Relaxed structures: amorphous SiO2/HfO2 with an oxide layer of 75% Ho and 25% Ga

Each slab has the added oxide between SiO2 below and HfO2 above. Learned potentials melted, quenched and relaxed it. DFT then relaxed only its middle, for up to 12 steps.

A slab (Ga2Hf24Ho6O108Si24), relaxed in r2SCAN:
164
Lattice="10.5 0 0 0 10.5 0 0 0 29" pbc="T T F"
O 0.076 7.246 5.105
O 2.615 6.814 5.281
O 7.717 6.801 5.634
O 3.907 4.44 5.685
O 1.752 9.341 5.747
O 5.443 2.107 5.771
O 6.523 4.466 5.822
O 3.986 0.092 5.931
O 5.176 6.732 5.923
Si 1.427 7.761 5.856
Si 9.23 7.217 6.034
Si 3.738 6.014 6.113
O 6.92 10.473 6.117
Si 5.208 3.607 6.248
O 9.103 8.836 6.22
Si 6.545 5.991 6.39
Si 5.449 0.635 6.451
Si 2.524 10.424 6.678
O 1.488 1.186 6.904
Si 8.323 10.082 6.888
O 9.348 0.839 7.09
O 10.342 3.313 7.118
O 9.539 5.99 7.078
O 1.266 7.563 7.473
Si 0.108 1.765 7.599
O 3.376 6.123 7.698
O 5.057 3.62 7.865
Si 10.142 4.735 7.899
O 6.45 5.825 8.041
O 5.37 0.556 8.07
O 2.964 9.984 8.197
O 7.96 9.428 8.314
O 1.083 5.178 8.509
Si 2.001 6.512 8.469
Si 5.653 4.68 8.928
Si 4.172 0.146 9.076
O 0.344 1.617 9.208
O 9.228 4.235 9.156
O 3.825 1.579 9.708
O 4.466 5.083 9.942
O 2.578 6.95 9.916
O 6.749 4.068 9.956
O 4.476 9.428 9.957
Si 8.074 9.519 9.978
Si 8.209 4.756 10.293
O 8.34 6.354 10.302
O 1.888 3.36 10.438
O 8.454 0.524 10.463
O 9.256 8.635 10.638
Si 0.774 2.145 10.676
Si 3.729 6.224 10.838
Si 3.134 2.386 10.88
O 6.763 9.102 10.867
Si 5.217 8.836 11.203
O 4.91 7.264 11.274
Si 9.279 7.188 11.39
O 0.31 6.747 11.524
O 1.985 1.329 11.57
O 9.991 2.229 11.619
O 8.317 4.258 11.821
Si 8.83 1.093 11.946
O 4.172 2.768 12.023
O 3.137 5.636 12.193
O 4.361 9.635 12.359
O 7.496 1.638 12.633
Ho 6.38 3.355 12.778
O 8.643 6.884 12.882
O 9.609 0.066 12.976
Ho 1.553 6.521 13.185
Ga 8.936 5.123 13.38
Ho 3.119 1.828 13.771
O 0.22 4.791 13.767
Si 4.237 9.22 13.929
O 5.691 8.513 14.054
O 2.913 8.303 14.281
O 7.806 4.073 14.368
Si 10.236 0.171 14.465
O 1.082 1.093 14.526
O 5.086 2.835 14.531
O 4.185 0.125 14.777
O 0.142 9.253 15.215
O 2.498 3.219 15.39
Ga 0.94 4.402 15.426
Si 6.423 8.075 15.424
O 6.315 6.467 15.503
O 9.107 0.708 15.555
O 1.552 6.184 15.569
O 7.866 8.705 15.695
Ho 8.122 2.738 16.031
Hf 1.802 8.169 16.178
Hf 4.681 3.247 16.374
O 10.308 3.347 16.488
O 5.36 8.563 16.596
Ho 1.518 1.588 16.706
O 2.574 9.971 16.742
O 3.949 5.098 16.874
Hf 9.192 9.452 16.942
O 6.124 1.469 17.04
O 6.361 4.182 16.976
Hf 4.594 10.389 17.027
Hf 5.809 6.027 17.322
O 0.123 8.008 17.358
O 3.666 1.808 17.488
O 10.44 0.543 17.8
O 2.879 7.332 17.775
O 7.468 6.979 17.912
O 8.222 2.802 18.211
Hf 2.48 5.258 18.343
O 1.772 3.27 18.381
O 7.318 9.927 18.36
O 0.364 5.457 18.475
Ho 10.143 3.475 18.894
O 4.323 9.85 18.895
Hf 7.12 1.35 18.966
O 9.35 8.987 19.2
Hf 0.153 7.302 19.327
O 3.908 4.301 19.354
Hf 3.475 2.419 19.524
Hf 7.353 8.071 19.464
Hf 3.468 8.23 19.523
O 5.361 7.203 19.61
O 1.528 8.982 19.633
Hf 0.19 10.489 19.673
O 5.359 1.641 19.932
O 1.796 1.278 20.035
O 2.059 6.493 20.026
O 8.967 1.165 20.053
O 8.848 6.693 20.079
O 0.117 7.949 21.647
O 3.601 7.95 21.648
O 7.111 7.943 21.645
O 0.114 2.702 21.666
O 3.605 2.701 21.666
O 7.111 2.697 21.664
O 0.115 0.174 21.849
O 3.611 0.174 21.849
O 7.113 0.17 21.843
O 7.112 5.415 21.85
O 0.113 5.42 21.859
O 3.613 5.42 21.859
Hf 1.863 1.293 22.146
Hf 5.363 1.287 22.141
Hf 8.864 1.287 22.142
Hf 1.862 6.537 22.138
Hf 5.363 6.531 22.133
Hf 8.863 6.531 22.133
Hf 7.112 3.948 23.249
Hf 0.115 9.197 23.234
Hf 3.611 9.199 23.234
Hf 7.113 9.196 23.229
Hf 0.112 3.95 23.253
Hf 3.612 3.951 23.253
O 8.862 2.65 23.621
O 1.862 2.655 23.629
O 5.363 2.652 23.619
O 1.861 7.904 23.612
O 5.361 7.903 23.599
O 8.864 7.9 23.601
O 1.863 5.099 23.672
O 5.366 5.097 23.672
O 8.859 5.095 23.671
O 1.863 10.347 23.666
O 5.365 10.343 23.661
O 8.861 10.34 23.659

A slab (Ga2Hf24Ho6O108Si24), relaxed in r2SCAN:
164
Lattice="10.5 0 0 0 10.5 0 0 0 29" pbc="T T F"
O 3.533 9.895 5.223
O 1.272 0.677 5.312
O 3.287 2.171 5.279
O 3.229 7.18 5.572
O 9.991 2.781 5.666
Si 2.821 0.724 5.826
O 2.45 4.68 5.789
O 9.232 0.253 6.015
O 5.011 3.895 5.966
Si 0.002 1.269 6.073
O 7.404 2.807 6.122
Si 3.462 3.5 6.186
Si 3.416 8.642 6.253
Si 2.376 6.126 6.484
Si 8.826 3.444 6.593
O 0.836 6.633 6.646
O 8.62 5.064 6.692
Si 6.089 3.212 6.97
O 1.993 8.897 7.049
O 7.237 9.408 7.14
O 4.726 8.61 7.186
Si 8.752 9.887 7.314
O 3.221 0.674 7.432
O 6.768 6.92 7.386
O 9.786 8.64 7.487
O 0.48 1.343 7.632
Si 0.744 7.982 7.576
O 5.498 1.942 7.792
O 3.233 3.182 7.785
Si 7.53 5.58 7.808
Si 6.188 8.374 7.804
O 6.457 4.384 8.021
O 3.021 6.167 7.998
O 9.069 2.975 8.136
Si 3.953 1.817 8.334
O 8.807 0.345 8.634
Si 9.789 1.639 8.693
O 1.119 7.54 9.112
O 8.326 5.935 9.191
Si 2.54 6.8 9.43
O 6.143 8.523 9.44
O 3.716 1.535 9.861
O 3.619 7.919 9.914
O 10.255 1.866 10.198
Si 8.497 5.174 10.64
O 2.438 5.643 10.552
Si 5.075 8.001 10.626
O 9.991 4.501 10.711
O 7.357 4.076 10.758
O 6.085 1.823 10.972
Si 4.549 2.112 11.128
Si 10.498 3.072 11.275
O 4.209 3.751 11.265
Ho 7.006 10.445 11.272
O 1.608 3.252 11.411
O 5.272 6.68 11.508
Si 2.706 4.411 11.557
O 5.374 9.157 11.733
O 8.259 6.088 11.985
O 8.637 9.581 12.184
Ho 6.135 4.802 12.284
O 3.917 1.444 12.399
O 9.758 2.627 12.633
O 2.804 4.881 13.095
O 0.318 8.578 13.258
O 3.354 9.514 13.389
O 6.835 0.841 13.499
Si 3.349 0.629 13.641
Si 9.414 9.339 13.558
Ho 4.996 7.909 13.654
O 1.836 1.034 13.851
O 7.445 3.837 13.931
Hf 8.447 2.092 14
Ho 9.01 6.273 14.021
O 5.923 6.083 14.14
O 2.855 7.195 14.22
Ga 1.847 8.771 14.161
O 0.554 5.739 14.307
Si 2.132 5.743 14.308
O 9.535 0.243 14.383
O 8.652 8.343 14.631
O 4.47 0.863 14.815
Si 6.013 0.402 14.872
O 4.908 3.683 15.017
O 6.066 9.28 15.089
Ga 6.467 4.693 15.315
Ho 0.698 1.129 15.579
O 9.286 2.452 15.727
O 2.75 5.125 15.726
O 7.9 5.829 15.838
O 1.707 9.519 15.818
Si 3.612 3.711 15.917
O 2.587 2.479 16.043
O 6.922 1.027 16.084
Ho 7.871 9.229 16.637
O 6.728 3.96 17.235
O 9.063 0.384 17.531
Hf 8.133 2.255 17.517
O 4.045 3.941 17.522
O 1.281 7.387 17.538
O 1.257 0.685 17.646
O 3.83 7.542 17.599
O 9.256 4.012 17.748
O 8.894 7.522 17.668
Hf 2.431 9.209 17.669
O 3.807 0.426 17.759
Hf 8.079 5.645 17.817
O 1.559 3.995 17.878
Hf 2.477 5.831 18.018
Hf 2.554 2.18 18.167
O 6.26 9.182 18.395
O 6.422 2.023 18.819
O 6.357 5.878 18.886
Hf 5.422 3.898 18.987
Hf 5.231 0.349 19.103
Hf 5.131 7.557 19.113
Hf 10.375 7.569 19.13
Hf 10.348 0.431 19.179
O 1.163 9.249 19.219
Hf 0.093 3.99 19.256
O 9.099 2.189 19.495
O 3.904 5.715 19.539
O 1.13 5.834 19.495
O 1.147 2.196 19.604
O 4.018 2.316 19.605
O 9.142 5.753 19.63
O 3.958 9.201 19.658
O 9.203 9.252 19.704
O 5.078 0.489 21.259
O 10.329 0.479 21.274
O 5.079 3.986 21.26
O 10.331 3.981 21.276
O 5.08 7.488 21.256
O 10.331 7.483 21.277
O 2.551 0.483 21.455
O 7.803 0.492 21.466
O 2.553 3.986 21.458
O 7.805 3.989 21.465
O 2.55 7.486 21.453
O 7.807 7.491 21.465
Hf 3.67 2.236 21.741
Hf 3.669 5.738 21.74
Hf 3.669 9.236 21.738
Hf 8.921 2.239 21.76
Hf 8.922 5.739 21.761
Hf 8.921 9.242 21.759
Hf 6.33 0.491 22.848
Hf 6.331 3.99 22.848
Hf 6.331 7.491 22.845
Hf 1.089 0.482 22.854
Hf 1.091 3.983 22.855
Hf 1.089 7.484 22.855
O 5.04 2.243 23.216
O 10.299 2.233 23.229
O 5.038 5.743 23.215
O 10.294 5.731 23.234
O 5.039 9.241 23.212
O 10.294 9.239 23.232
O 2.241 2.232 23.273
O 7.481 2.242 23.283
O 2.237 5.737 23.273
O 7.479 5.741 23.278
O 2.238 9.231 23.273
O 7.479 9.242 23.279

A slab (Ga2Hf24Ho6O108Si24), relaxed in r2SCAN:
164
Lattice="10.5 0 0 0 10.5 0 0 0 29" pbc="T T F"
O 6.418 1.572 5.317
O 6.151 4.342 5.343
O 4.098 6.416 5.318
O 1.29 6.825 5.362
O 8.534 3.008 5.49
O 9.166 7.465 5.463
O 7.341 9.453 5.624
O 0.769 2.7 5.889
Si 6.956 3.012 5.886
O 6.619 6.899 5.894
O 4.811 10.078 5.882
O 10.021 4.987 5.952
Si 5.498 5.743 5.95
Si 6.309 0.128 6.077
Si 10.364 6.546 6.093
Si 2.75 7.057 6.057
Si 7.791 7.989 6.177
O 2.642 0.963 6.347
Si 9.867 3.431 6.298
O 2.774 8.665 6.288
Si 3.431 10.082 6.711
Si 2.055 2.389 6.845
O 3.116 3.634 6.866
O 6.863 2.955 7.52
O 5.06 5.32 7.457
O 2.64 6.227 7.451
O 6.517 0.387 7.661
O 10.346 6.828 7.704
Si 3.524 4.917 7.81
O 8.091 8.083 7.785
O 9.66 3.035 7.872
O 3.594 10.123 8.317
O 1.585 2.335 8.403
Si 6.589 1.735 8.547
Si 9.029 7.041 8.624
O 8.13 5.674 8.798
Si 0.132 2.602 9.07
O 5.24 2.369 9.248
O 3.417 4.367 9.342
O 7.551 1.266 9.741
Si 3.585 9.468 9.814
O 10.317 4.003 9.92
O 10.316 1.374 10.026
O 9.267 7.884 9.975
O 4.604 8.19 10.035
Si 8.859 4.837 10.075
O 2.036 9.097 10.142
Si 4.415 3.379 10.226
O 7.658 4.111 10.826
O 6.787 9.389 10.896
O 4.088 10.497 10.924
Si 7.228 0.444 11.122
O 6.534 6.632 11.07
O 5.192 4.426 11.166
O 9.49 5.799 11.243
Si 5.809 8.101 11.159
O 3.663 2.416 11.274
Si 9.472 7.432 11.537
Si 10.12 1.133 11.647
Si 6.561 5.084 11.67
Si 1.462 9.081 11.675
O 8.632 0.528 11.924
O 6.076 1.27 11.903
O 0.519 7.779 11.86
Si 4.43 1.157 12.003
O 0.689 10.47 12.033
Ho 0.932 4.478 12.055
O 10.273 2.591 12.331
O 2.708 8.847 12.626
O 8.496 7.888 12.673
O 5.263 8.205 12.709
O 2.425 3.812 13.164
O 6.976 4.934 13.203
O 4.078 0.909 13.531
O 3.429 6.434 13.473
Si 3.778 7.982 13.471
O 10.396 5.214 13.742
Ho 8.858 3.554 13.932
Ga 2.948 4.936 14.409
Ho 7.333 8.137 14.474
O 9.274 1.581 14.825
O 6.971 2.902 14.792
O 3.868 8.722 14.892
O 6.454 10.132 14.911
O 6.269 6.626 15.326
Hf 4.373 0.23 15.428
Hf 6.185 4.716 15.409
O 1.262 7.624 15.38
O 4.276 4.241 15.481
Hf 0.023 6.085 15.564
Hf 7.423 1.185 15.662
O 2.247 0.232 15.775
O 8.947 4.587 15.899
O 1.808 5.01 15.932
O 8.95 7.622 15.93
Ho 0.217 1.047 16.342
Hf 2.274 8.829 16.517
O 5.584 1.48 16.652
O 4.152 9.593 17.092
O 8.611 0.749 17.219
Ga 3.222 4.644 17.159
O 6.394 4.292 17.364
O 0.376 9.575 17.375
O 4.255 6.117 17.52
O 10.38 6.177 17.689
O 0.486 2.638 17.753
O 3.475 2.857 17.931
Hf 8.866 7.778 17.932
Ho 8.747 4.25 18.041
Hf 5.525 2.657 18.436
O 7.699 6.28 18.44
O 7.651 9.205 18.504
O 2.267 8.298 18.63
O 7.552 2.485 18.746
Hf 5.652 6.052 18.837
O 2.278 4.766 18.87
Hf 8.01 0.549 19.143
Hf 1.811 2.716 19.148
Ho 4.266 9.626 19.134
O 2.26 0.691 19.255
Hf 0.964 6.101 19.35
Hf 0.924 9.702 19.293
O 5.539 0.894 19.552
O 9.952 0.642 19.685
O 5.161 4.314 19.682
O 10.331 4.488 19.726
O 5.076 7.759 19.714
O 10.248 7.923 19.659
O 3.407 2.629 21.336
O 8.656 2.629 21.339
O 3.407 6.131 21.337
O 8.656 6.13 21.339
O 3.407 9.629 21.336
O 8.657 9.627 21.338
O 0.684 2.626 21.539
O 5.936 2.628 21.534
O 0.684 6.126 21.537
O 5.936 6.127 21.533
O 0.685 9.626 21.536
O 5.935 9.628 21.533
Hf 4.824 0.879 21.821
Hf 10.074 0.874 21.823
Hf 4.824 4.379 21.82
Hf 10.072 4.375 21.825
Hf 4.823 7.878 21.819
Hf 10.072 7.875 21.824
Hf 2.16 2.625 22.924
Hf 7.409 2.627 22.924
Hf 2.16 6.125 22.924
Hf 7.409 6.127 22.924
Hf 2.161 9.624 22.923
Hf 7.408 9.627 22.923
O 1.015 0.874 23.349
O 3.457 0.877 23.293
O 6.264 0.878 23.346
O 8.706 0.876 23.296
O 3.455 4.378 23.292
O 6.264 4.379 23.347
O 8.705 4.379 23.297
O 1.016 7.875 23.349
O 3.457 7.878 23.295
O 6.265 7.878 23.345
O 8.706 7.878 23.298
O 1.015 4.376 23.352

A slab (Ga2Hf24Ho6O108Si24), relaxed in r2SCAN:
164
Lattice="10.5 0 0 0 10.5 0 0 0 29" pbc="T T F"
O 5.259 4.156 5.342
O 2.559 4.74 5.272
O 4.433 6.752 5.286
O 10.474 4.151 5.609
Si 4.066 5.213 5.72
O 2.59 8.597 5.719
O 5.955 1.586 5.827
O 5.133 9.379 5.782
O 7.864 3.404 6.02
O 10.284 9.016 5.997
Si 4.122 8.143 6.125
Si 6.244 3.152 6.206
Si 1.242 4.993 6.224
O 0.971 6.608 6.255
O 7.634 10.082 6.283
Si 6.064 0.06 6.44
Si 1.165 8.214 6.426
Si 9.262 3.897 6.684
Si 8.955 9.348 6.922
O 3.843 5.244 7.319
O 9.126 5.378 7.326
O 8.441 7.936 7.496
O 4.256 7.725 7.723
O 5.896 3.523 7.752
O 1.379 4.453 7.775
O 5.434 0.229 7.94
O 9.848 2.943 7.899
O 1.408 8.662 7.959
O 6.817 6.023 8.1
O 9.446 10.3 8.136
Si 8.358 6.497 8.176
Si 3.867 6.323 8.513
Si 6.134 4.733 8.813
Si 0.545 3.571 8.873
O 2.422 6.482 9.141
Si 1.655 7.873 9.409
Si 5.877 0.143 9.506
Si 8.818 0.398 9.488
O 8.282 1.93 9.539
O 4.86 5.523 9.515
O 1.146 2.419 9.74
O 7.409 10.072 9.74
O 8.622 6.428 9.756
O 0.059 4.682 9.969
O 6.905 4.049 10.071
O 0.312 7.425 10.156
O 4.78 9.691 10.193
O 2.315 0.412 10.252
O 5.775 1.597 10.273
Si 7.125 2.521 10.525
Si 9.992 6.079 10.522
O 10.037 0.39 10.574
O 2.553 8.487 10.615
Si 0.993 1.2 10.789
Si 3.341 9.865 10.89
O 7.495 2.318 12.09
O 9.808 5.971 12.124
O 6.647 7.694 12.072
O 0.976 1.588 12.336
O 3.622 10.34 12.413
O 3.797 3.017 12.898
O 5.006 5.741 12.945
O 9.859 3.464 13.208
Si 5.565 7.248 13.178
Ho 9.233 1.335 13.347
Hf 8.101 8.558 13.347
O 9.865 9.57 13.264
O 7.066 10.155 13.313
Ho 5.803 1.752 13.445
Si 9.363 4.988 13.369
O 4.196 8.143 13.531
Si 4.229 4.436 13.605
O 7.898 5.503 13.779
Ho 1.643 2.987 13.905
Si 3.612 9.67 13.898
O 2.783 4.999 14.119
O 5.499 3.765 14.469
O 2.158 9.321 14.482
O 6.443 7.512 14.588
O 4.618 0.218 14.691
O 10.355 5.413 14.685
O 0.289 1.255 15.034
O 7.539 1.56 14.989
Hf 0.11 9.501 15.248
Ho 2.763 7.029 15.263
O 8.561 9.073 15.324
Hf 6.558 5.342 15.449
Ho 6.383 9.54 15.677
O 4.69 5.952 15.83
O 8.394 4.077 15.943
O 2.41 2.723 15.967
Si 9.428 5.343 16.013
O 0.795 7.751 16.109
O 8.361 6.538 16.181
O 4.2 8.478 16.302
Hf 7.804 2.284 16.866
Ho 4.325 2.041 16.971
O 6.159 3.424 16.955
Hf 1.03 1.696 17.106
O 10.422 10.375 17.104
O 6.276 0.669 17.26
O 2.752 0.574 17.392
O 10.312 5.304 17.353
O 2.698 6.296 17.545
O 9.723 2.499 17.551
O 6.422 5.877 17.57
Hf 4.733 7.129 17.646
O 6.692 8.407 17.733
Ga 0.8 7.067 17.924
Ga 7.994 7.021 17.984
O 9.538 7.909 18.379
O 1.315 3.308 18.618
O 4.271 3.431 18.635
O 7.872 3.237 18.93
Hf 6.18 4.355 18.89
Hf 2.729 4.73 18.948
O 1.381 8.579 18.861
Hf 9.824 4.106 18.97
O 4.482 8.658 19.024
Hf 10.011 9.752 18.962
Hf 2.859 9.894 18.989
Hf 6.187 9.986 18.971
O 8.127 0.124 19.331
O 1.049 0.589 19.432
O 4.594 0.676 19.435
O 8.17 5.741 19.388
O 4.586 5.83 19.427
O 0.954 5.781 19.471
O 2.824 4.617 21.07
O 6.325 4.618 21.071
O 9.826 4.617 21.069
O 2.825 9.866 21.072
O 6.324 9.867 21.072
O 9.827 9.867 21.072
O 2.825 1.892 21.264
O 6.325 1.893 21.266
O 9.823 1.893 21.264
O 2.824 7.144 21.262
O 6.325 7.144 21.265
O 9.824 7.143 21.264
Hf 1.073 0.778 21.554
Hf 4.574 0.777 21.555
Hf 8.074 0.778 21.555
Hf 1.074 6.028 21.552
Hf 4.574 6.029 21.553
Hf 8.074 6.029 21.553
Hf 2.825 3.363 22.653
Hf 6.325 3.364 22.654
Hf 9.825 3.364 22.654
Hf 2.825 8.613 22.654
Hf 6.325 8.614 22.655
Hf 9.826 8.613 22.655
O 1.073 4.658 23.027
O 4.574 4.658 23.027
O 8.076 4.657 23.027
O 1.075 9.908 23.029
O 4.574 9.908 23.03
O 8.074 9.906 23.029
O 1.074 2.217 23.077
O 4.575 2.217 23.08
O 8.074 2.216 23.082
O 1.075 7.466 23.078
O 4.574 7.466 23.079
O 8.075 7.465 23.081

A slab (Ga2Hf24Ho6O108Si24), relaxed in r2SCAN:
164
Lattice="10.5 0 0 0 10.5 0 0 0 29" pbc="T T F"
O 8.712 0.802 5.23
O 0.924 1.578 5.345
O 3.571 0.845 5.397
O 3.072 6.178 5.386
O 9.361 3.34 5.472
O 2.744 3.464 5.486
O 6.132 10.405 5.628
O 8.337 8.736 5.672
Si 9.87 1.815 5.81
O 0.664 5.128 5.793
Si 2.43 1.911 5.914
O 8.807 6.131 5.882
O 4.128 8.732 5.856
Si 2.249 4.91 6.035
Si 7.721 10.218 5.974
Si 9.651 4.77 6.216
Si 4.583 10.281 6.155
Si 3.612 7.319 6.442
Si 8.448 7.494 6.712
O 4.711 6.505 7.321
O 9.931 1.533 7.414
O 7.008 7.413 7.406
O 2.51 1.845 7.541
O 2.352 7.602 7.452
O 7.852 10.403 7.586
O 2.392 4.998 7.659
O 4.439 0.126 7.758
O 9.295 4.494 7.789
O 9.434 7.773 7.99
O 7.606 2.42 8.082
O 6.715 4.896 8.17
Si 6.062 6.389 8.181
Si 8.604 1.15 8.267
Si 7.96 3.932 8.541
Si 2.115 6.365 8.491
Si 3.667 1.329 8.56
O 4.771 2.489 8.936
O 0.667 6.371 9.15
Si 9.82 7.205 9.438
O 2.987 0.532 9.743
O 5.708 6.856 9.691
O 9.087 0.999 9.815
O 3.06 6.342 9.845
O 8.633 6.282 10.034
O 8.309 3.784 10.109
Si 4.709 2.978 10.537
Si 4.52 6.221 10.565
O 10.07 8.298 10.586
O 4.757 4.64 10.752
Si 8.899 4.997 11.004
Si 9.75 1.356 11.245
O 5.956 2.302 11.244
O 3.327 2.637 11.319
O 10.407 4.881 11.413
O 0.677 2.129 11.483
Ho 2.366 0.39 11.663
Ho 1.821 4.183 11.782
O 10.294 10.412 11.86
O 4.462 7.073 11.976
Si 9.514 8.95 11.96
O 7.926 8.977 12.144
O 2.356 8.737 12.159
O 7.955 5.052 12.321
O 8.817 1.962 12.416
Si 3.082 7.514 12.822
O 4.446 0.129 13.062
Ho 6.763 2.195 13.097
O 2.301 6.133 13.17
O 10.196 8.312 13.323
Ho 6.165 9.115 13.349
O 2.205 1.169 13.831
O 1.443 3.745 13.816
Ho 0.148 2.04 13.938
Si 7.961 4.895 13.911
O 6.951 0.369 14.138
O 6.502 4.194 14.176
Si 3.732 0.934 14.277
O 3.745 8.035 14.299
O 9.047 3.795 14.5
O 8.149 6.296 14.633
Si 10.354 9.07 14.727
O 9.945 0.101 14.781
O 4.674 2.152 14.798
Ga 2.067 5.119 14.805
O 3.762 4.871 15.442
O 1.365 8.794 15.445
O 6.66 8.643 15.492
Si 3.008 8.809 15.512
O 3.539 10.388 15.603
Hf 5.316 3.83 15.806
O 9.515 8.328 15.936
Ho 7.311 0.241 16.177
O 0.952 5.469 16.22
O 7.255 2.45 16.294
Ga 8.896 3.217 16.252
Hf 7.67 7.203 16.288
O 0.061 2.326 16.377
O 6.444 5.522 16.602
O 3.424 8.408 17.015
O 5.483 0.389 17.595
O 9.047 10.388 17.648
Hf 0.094 8.75 17.713
O 9.175 4.223 17.766
O 4.841 3.949 17.87
Hf 3.515 10.215 17.939
O 9.089 7.093 17.969
Hf 0.966 1.967 18.075
Hf 0.409 5.53 18.065
O 1.329 10.369 18.058
O 2.954 1.787 18.175
O 6.538 7.598 18.212
Hf 5.55 5.866 18.395
O 1.175 7.302 18.379
O 1.606 3.919 18.695
Hf 3.556 3.549 19.359
Hf 8.935 0.326 19.535
Hf 5.889 0.501 19.511
O 7.535 1.875 19.458
Hf 8.38 3.886 19.574
O 7.12 5.455 19.566
Hf 8.049 7.564 19.596
O 4.367 9.666 19.63
O 10.158 2.003 19.737
O 9.786 8.937 19.829
O 7.289 9.527 19.755
O 4.322 5.392 19.916
O 9.776 5.348 19.997
O 4.76 2.098 20.072
O 3.31 0.294 21.65
O 8.563 0.289 21.648
O 3.311 3.782 21.641
O 8.565 3.8 21.64
O 3.316 7.271 21.646
O 8.568 7.3 21.639
O 5.835 0.292 21.844
O 0.588 3.793 21.842
O 5.84 3.791 21.828
O 0.595 7.294 21.839
O 5.841 7.287 21.83
O 0.589 0.29 21.855
Hf 4.719 2.043 22.13
Hf 9.976 2.043 22.133
Hf 4.72 5.537 22.124
Hf 9.975 5.546 22.126
Hf 4.727 9.037 22.128
Hf 9.976 9.041 22.137
Hf 2.06 0.289 23.238
Hf 7.307 0.293 23.229
Hf 2.059 3.789 23.229
Hf 7.304 3.795 23.221
Hf 2.059 7.285 23.231
Hf 7.309 7.291 23.221
O 3.35 2.042 23.606
O 8.595 2.049 23.595
O 3.349 5.529 23.601
O 6.154 5.542 23.65
O 8.596 5.55 23.591
O 3.351 9.033 23.595
O 8.599 9.042 23.604
O 0.909 2.044 23.663
O 6.157 2.048 23.653
O 0.906 5.543 23.658
O 0.911 9.035 23.668
O 6.16 9.039 23.652

A slab (Ga2Hf24Ho6O108Si24), relaxed in r2SCAN:
164
Lattice="10.5 0 0 0 10.5 0 0 0 29" pbc="T T F"
O 4.519 5.859 5.184
O 6.736 7.377 5.324
O 4.384 8.617 5.286
O 4.951 3.143 5.519
O 5.227 0.574 5.721
O 8.844 5.83 5.662
Si 5.155 7.275 5.707
O 8.979 3.137 5.861
O 2.621 10.382 5.973
O 0.638 4.596 6.118
Si 4.517 4.554 6.175
Si 4.161 9.939 6.193
Si 8.043 7.101 6.258
O 9.036 8.365 6.32
O 8.569 0.456 6.367
O 1.422 2.11 6.428
Si 9.541 4.578 6.377
Si 5.426 1.963 6.536
Si 8.461 1.982 6.883
O 3.075 4.313 6.869
Si 1.598 0.597 7.009
Si 1.624 3.633 6.983
O 6.899 2.22 7.102
Si 9.264 9.726 7.157
O 0.322 10.137 7.201
O 5.689 4.797 7.282
O 5.017 7.252 7.334
O 7.51 6.721 7.756
O 4.37 9.854 7.832
O 4.508 1.939 7.89
O 9.303 4.631 8.011
Si 6.006 6.187 8.055
O 9.339 2.092 8.264
O 2.257 0.732 8.487
O 1.1 3.578 8.536
O 8.564 9.489 8.624
Si 3.866 0.668 8.674
Si 10.008 3.449 8.896
O 5.647 6.155 9.592
Si 8.943 9.489 10.228
O 4.16 0.466 10.252
O 9.699 3.552 10.449
O 0.02 9.094 10.437
O 8.041 8.249 10.825
O 7.391 4.908 11.03
O 8.647 0.321 11.07
Si 5.96 5.624 11.056
O 2.567 9.008 11.343
Si 3.16 0.092 11.501
O 1.937 1.115 11.481
O 4.618 4.787 11.461
Si 8.665 4.084 11.601
O 0.989 6.953 11.586
Si 0.972 8.591 11.633
O 6.026 6.914 12.05
Si 7.075 8.246 12.106
O 1.844 4.593 12.223
O 5.998 9.408 12.238
O 8.083 2.885 12.431
O 9.689 5.062 12.422
Si 3.488 4.754 12.612
Si 0.644 5.755 12.604
Ga 8.72 1.19 12.668
Ho 1.417 2.369 12.983
O 3.849 10.475 12.959
Ho 4.133 8.109 13.097
O 0.568 9.1 13.104
O 3.661 3.327 13.361
O 7.928 8.088 13.474
O 3.597 5.991 13.586
O 10.204 1.517 13.729
O 7.8 0.61 14.145
O 0.722 6.151 14.14
Ho 5.78 0.09 14.168
O 5.59 8.377 14.689
Ga 1.243 8.835 14.783
O 2.571 1.824 14.878
Si 3.937 2.817 14.914
Si 7.129 7.879 14.925
O 2.901 8.158 14.868
O 5.227 1.954 15.051
O 7.457 6.396 15.376
Ho 2.421 6.048 15.678
O 0.992 10.427 15.723
Ho 9.268 0.712 15.766
Ho 9.537 6.203 15.907
O 3.653 3.977 15.99
O 7.715 8.998 15.975
O 0.437 7.88 16.142
Si 1.746 1.285 16.185
O 0.45 2.199 16.39
O 0.684 4.936 16.436
O 2.706 1.464 17.48
O 8.776 2.054 17.628
O 8.89 4.694 17.656
O 2.683 6.843 17.715
O 9.315 9.979 17.702
O 5.717 4.61 17.822
O 5.716 7.373 17.844
O 9.086 7.353 17.842
O 5.566 9.847 17.768
O 5.719 2.103 17.929
Hf 0.191 3.615 17.876
Hf 7.342 8.705 18.023
O 2.188 9.478 17.973
Hf 4.051 3.407 18.135
Hf 0.339 8.653 18.111
Hf 3.985 8.554 18.234
Hf 7.312 3.417 18.275
O 2.154 4.034 18.288
Hf 9.203 0.827 19.322
Hf 2.203 0.613 19.384
Hf 5.645 0.706 19.355
Hf 2.182 5.79 19.387
Hf 5.696 6.019 19.352
Hf 9.07 6.03 19.385
O 0.409 2.143 19.543
O 0.248 4.925 19.516
O 7.452 10.155 19.455
O 4.017 4.848 19.634
O 0.398 10.13 19.629
O 7.409 4.859 19.726
O 0.507 7.398 19.703
O 3.938 10.052 19.683
O 3.873 2.099 19.779
O 3.971 7.381 19.85
O 7.418 7.442 19.788
O 7.472 2.167 19.869
O 2.19 1.016 21.482
O 5.682 1.014 21.483
O 9.177 1.014 21.484
O 2.186 6.272 21.457
O 5.68 6.268 21.461
O 9.178 6.269 21.458
O 2.186 3.543 21.667
O 5.682 3.541 21.677
O 9.182 3.54 21.672
O 2.189 8.8 21.655
O 5.691 8.797 21.658
O 9.186 8.798 21.656
Hf 0.437 7.683 21.935
Hf 3.938 7.68 21.937
Hf 7.437 7.679 21.939
Hf 0.435 2.428 21.964
Hf 3.934 2.425 21.969
Hf 7.431 2.427 21.97
Hf 2.186 5.021 23.046
Hf 9.184 5.021 23.048
Hf 5.682 5.021 23.053
Hf 2.189 10.259 23.059
Hf 5.689 10.259 23.062
Hf 9.187 10.258 23.061
O 0.436 1.054 23.434
O 3.936 1.053 23.443
O 7.431 1.055 23.445
O 0.433 6.313 23.407
O 3.932 6.312 23.414
O 7.431 6.313 23.416
O 0.436 3.873 23.482
O 3.931 3.87 23.489
O 7.434 3.873 23.488
O 0.438 9.11 23.473
O 3.94 9.109 23.473
O 7.441 9.11 23.478
